Relaxed crystal structures

Li2Sm2Ge3 (Cmcm), relaxed in r2SCAN:
{"group": "Cmcm", "cell": {"a": 4.385, "b": 18.514, "c": 6.862}, "sites": [["Li", "8f", 0, 0.1914, 0.0613], ["Sm", "4c", 0, 0.3427, 0.25], ["Sm", "4c", 0, 0.5528, 0.25], ["Ge", "4c", 0, 0.7204, 0.25], ["Ge", "8f", 0, 0.0621, 0.567]]}

Li2Nd2Si3 (Cmcm), relaxed in r2SCAN:
{"group": "Cmcm", "cell": {"a": 4.413, "b": 18.525, "c": 6.825}, "sites": [["Li", "8f", 0, 0.1887, 0.0604], ["Nd", "4c", 0, 0.3415, 0.25], ["Nd", "4c", 0, 0.5525, 0.25], ["Si", "4c", 0, 0.7197, 0.25], ["Si", "8f", 0, 0.0574, 0.5759]]}

LiMo2Al2B2 (Cmmm), relaxed in r2SCAN:
{"group": "Cmmm", "cell": {"a": 3.057, "b": 17.669, "c": 3.126}, "sites": [["Li", "2a", 0, 0, 0], ["Mo", "4i", 0, 0.1803, 0], ["Al", "4j", 0, 0.5853, 0.5], ["B", "4j", 0, 0.722, 0.5]]}

LiWMoAl2B2 (Cmcm), relaxed in r2SCAN:
{"group": "Cmcm", "cell": {"a": 3.057, "b": 17.673, "c": 6.245}, "sites": [["Li", "4c", 0, -0.0004, 0.25], ["Mo", "4c", 0, 0.1797, 0.25], ["W", "4c", 0, 0.8195, 0.25], ["Al", "8f", 0, 0.5849, 0.0008], ["B", "8f", 0, 0.7217, -0.0001]]}

Li2Y2Ge3 (Cmcm), relaxed in r2SCAN:
{"group": "Cmcm", "cell": {"a": 4.311, "b": 18.272, "c": 6.793}, "sites": [["Li", "8f", 0, 0.1924, 0.0613], ["Y", "4c", 0, 0.3437, 0.25], ["Y", "4c", 0, 0.5537, 0.25], ["Ge", "4c", 0, 0.7213, 0.25], ["Ge", "8f", 0, 0.063, 0.5648]]}

LiYTe5 (Cmcm), relaxed in r2SCAN:
{"group": "Cmcm", "cell": {"a": 4.298, "b": 16.691, "c": 14.098}, "sites": [["Li", "4c", 0, 0.078, 0.25], ["Y", "4c", 0, 0.3245, 0.25], ["Te", "4c", 0, 0.6848, 0.25], ["Te", "8f", 0, 0.93, 0.1508], ["Te", "8f", 0, 0.2212, 0.4391]]}

Li2Mg2Te3 (Cmcm), relaxed in r2SCAN:
{"group": "Cmcm", "cell": {"a": 4.631, "b": 14.704, "c": 12.777}, "sites": [["Mg", "8f", 0, 0.168, 0.0488], ["Li", "4c", 0, 0.2758, 0.25], ["Li", "4c", 0, 0.4917, 0.25], ["Te", "4c", 0, 0.0926, 0.25], ["Te", "8f", 0, 0.3648, 0.0684]]}

LiCuMg2Te3 (Cmcm), relaxed in r2SCAN:
{"group": "Cmcm", "cell": {"a": 4.66, "b": 14.72, "c": 12.224}, "sites": [["Mg", "8f", 0, 0.1704, 0.047], ["Cu", "4c", 0, 0.2636, 0.25], ["Li", "4c", 0, 0.489, 0.25], ["Te", "4c", 0, 0.0882, 0.25], ["Te", "8f", 0, 0.3635, 0.075]]}
